Relaxed surfaces of PtAu4 (I4/mmm)

Miller indices refer to the conventional cell with roughly a = 2.9 Å, c = 20.6 Å. A slab's termination, or an adsorbate's site, needn't be the most stable one. Unless it was free, the lattice is the bulk crystal's, which may come from another functional.

A (105) slab (24 Au and 6 Pt atoms), relaxed in r2SCAN:
30
Lattice="2.9193 0 0 -1.4597 12.3773 0 0 0 26.0856" pbc="T T F"
Au 1.46 2.173 7.122
Au 0 9.494 7.074
Au 1.46 12.016 7.091
Au 0 4.693 7.166
Pt 1.46 7.086 7.274
Au 1.46 0.517 9.5
Au 0 3.025 9.531
Au 0 7.881 9.539
Au 1.46 10.377 9.484
Pt 1.46 5.434 9.559
Au 0 11.212 11.849
Au 0 1.345 11.878
Pt 1.46 3.759 11.872
Au 0 6.176 11.874
Au 1.46 8.692 11.872
Pt 1.46 2.06 14.213
Au 0 4.475 14.208
Au 1.46 6.985 14.237
Au 0 9.505 14.214
Au 1.46 12.021 14.211
Pt 1.46 0.385 16.526
Au 1.46 10.316 16.546
Au 0 2.794 16.555
Au 1.46 5.302 16.586
Au 0 7.82 16.602
Pt 0 11.11 18.812
Au 0 1.127 18.919
Au 1.46 3.646 18.964
Au 0 6.181 18.994
Au 1.46 8.703 19.011

A (001) slab (8 Au and 2 Pt atoms), relaxed in r2SCAN:
10
Lattice="2.9193 0 0 0 2.9193 0 0 0 32.1628" pbc="T T F"
Au 0 0 7.128
Au 1.46 1.46 9.14
Pt 0 0 11.082
Au 1.46 1.46 13.013
Au 0 0 15.053
Au 1.46 1.46 17.109
Au 0 0 19.149
Pt 1.46 1.46 21.081
Au 0 0 23.023
Au 1.46 1.46 25.034

A (107) slab (24 Au and 6 Pt atoms), relaxed in r2SCAN:
30
Lattice="2.9193 0 0 -1.4597 14.2945 0 0 0 26.0245" pbc="T T F"
Au 0 11.437 7.269
Au 1.46 13.842 7.632
Pt 1.46 1.831 8.109
Au 0 4.182 8.194
Au 1.46 6.601 8.519
Au 0 9.043 8.892
Au 1.46 11.526 9.651
Pt 0 13.939 10.1
Au 0 2.066 10.471
Au 1.46 4.543 10.701
Au 0 7.042 11.031
Au 1.46 9.473 11.539
Pt 0 11.872 12.051
Au 1.46 14.266 12.502
Au 1.46 2.452 12.898
Au 0 4.958 13.126
Au 1.46 7.438 13.523
Pt 0 9.832 13.973
Au 1.46 12.231 14.486
Au 1.46 0.367 14.993
Au 0 2.867 15.323
Au 1.46 5.343 15.553
Pt 0 7.765 15.925
Au 1.46 10.179 16.373
Au 0 12.661 17.133
Au 0 0.809 17.505
Au 1.46 3.228 17.83
Pt 0 5.579 17.915
Au 1.46 7.862 18.392
Au 0 10.267 18.756

A (103) slab (24 Au and 6 Pt atoms), relaxed in r2SCAN:
30
Lattice="2.9193 0 0 -1.4597 10.9137 0 0 0 29.7498" pbc="T T F"
Au 0 3.292 7.264
Au 1.46 0.941 7.571
Pt 1.46 9.662 8.315
Au 0 7.363 8.632
Au 1.46 4.982 9.031
Au 0 2.522 9.918
Au 1.46 0.061 10.362
Pt 1.46 8.556 10.865
Au 0 6.193 11.313
Au 1.46 3.841 11.989
Au 0 1.337 12.504
Au 0 9.757 12.971
Pt 1.46 7.385 13.466
Au 0 5.088 14.14
Au 1.46 2.612 14.641
Au 0 0.102 15.108
Au 0 8.54 15.61
Pt 1.46 6.243 16.283
Au 0 3.871 16.779
Au 1.46 1.377 17.246
Au 1.46 9.787 17.761
Au 0 7.435 18.437
Pt 1.46 5.072 18.885
Au 0 2.654 19.388
Au 1.46 0.193 19.832
Au 1.46 8.646 20.719
Au 0 6.265 21.117
Pt 1.46 3.966 21.435
Au 0 1.773 22.179
Au 0 10.336 22.486
